Relaxed structures: Hf2CoN2

Films of Hf2CoN2 with (001) faces were cut to different thicknesses. Each has the bulk's composition, and bare surfaces. Indices refer to the conventional cell of the ordered crystal (I4/mmm). The in-plane lattice was held at the bulk's, and all atoms relaxed.

Hf2CoN2 (I4/mmm), relaxed in r2SCAN:
{"group": "I4/mmm", "cell": {"a": 3.144, "c": 11.705}, "sites": [["Co", "2a", 0, 0, 0], ["Hf", "4e", 0, 0, 0.3564], ["N", "4e", 0, 0, 0.1655]]}

The (001) surface of Hf2CoN2 (I4/mmm), 5.8 Å film, spin-polarized, relaxed in PBEsol:
5
Lattice="3.134 0 0 0 3.134 0 0 0 16.8281" pbc="T T F"
N 1.567 1.567 6.446
Hf 0 0 6.757
Co 1.567 1.567 8.414
Hf 0 0 10.071
N 1.567 1.567 10.382

The (001) surface of Hf2CoN2 (I4/mmm), 5.8 Å film, spin-polarized, relaxed in r2SCAN:
5
Lattice="3.1434 0 0 0 3.1434 0 0 0 16.8281" pbc="T T F"
N 1.572 1.572 6.417
Hf 0 0 6.744
Co 1.572 1.572 8.414
Hf 0 0 10.084
N 1.572 1.572 10.411

The (001) surface of Hf2CoN2 (I4/mmm), 11.6 Å film, relaxed in PBEsol:
10
Lattice="3.134 0 0 0 3.134 0 0 0 22.6328" pbc="T T F"
N 1.567 1.567 6.452
Hf 0 0 6.779
Co 1.567 1.567 8.405
Hf 0 0 10.095
N 1.567 1.567 10.325
N 0 0 12.307
Hf 1.567 1.567 12.538
Co 0 0 14.227
Hf 1.567 1.567 15.853
N 0 0 16.181

The (001) surface of Hf2CoN2 (I4/mmm), 11.6 Å film, relaxed in r2SCAN:
10
Lattice="3.1434 0 0 0 3.1434 0 0 0 22.6328" pbc="T T F"
N 1.572 1.572 6.415
Hf 0 0 6.753
Co 1.572 1.572 8.382
Hf 0 0 10.066
N 1.572 1.572 10.324
N 0 0 12.308
Hf 1.572 1.572 12.567
Co 0 0 14.251
Hf 1.572 1.572 15.879
N 0 0 16.218

The (001) surface of Hf2CoN2 (I4/mmm), 17.4 Å film, relaxed in PBEsol:
15
Lattice="3.134 0 0 0 3.134 0 0 0 28.4374" pbc="T T F"
N 1.567 1.567 6.453
Hf 0 0 6.779
Co 1.567 1.567 8.406
Hf 0 0 10.094
N 1.567 1.567 10.326
N 0 0 12.305
Hf 1.567 1.567 12.53
Co 0 0 14.219
Hf 1.567 1.567 15.908
N 0 0 16.132
N 1.567 1.567 18.112
Hf 0 0 18.344
Co 1.567 1.567 20.032
Hf 0 0 21.658
N 1.567 1.567 21.985

The (001) surface of Hf2CoN2 (I4/mmm), 17.4 Å film, relaxed in r2SCAN:
15
Lattice="3.1434 0 0 0 3.1434 0 0 0 28.4374" pbc="T T F"
N 1.572 1.572 6.39
Hf 0 0 6.726
Co 1.572 1.572 8.357
Hf 0 0 10.037
N 1.572 1.572 10.299
N 0 0 12.281
Hf 1.572 1.572 12.535
Co 0 0 14.219
Hf 1.572 1.572 15.902
N 0 0 16.156
N 1.572 1.572 18.138
Hf 0 0 18.401
Co 1.572 1.572 20.081
Hf 0 0 21.711
N 1.572 1.572 22.048
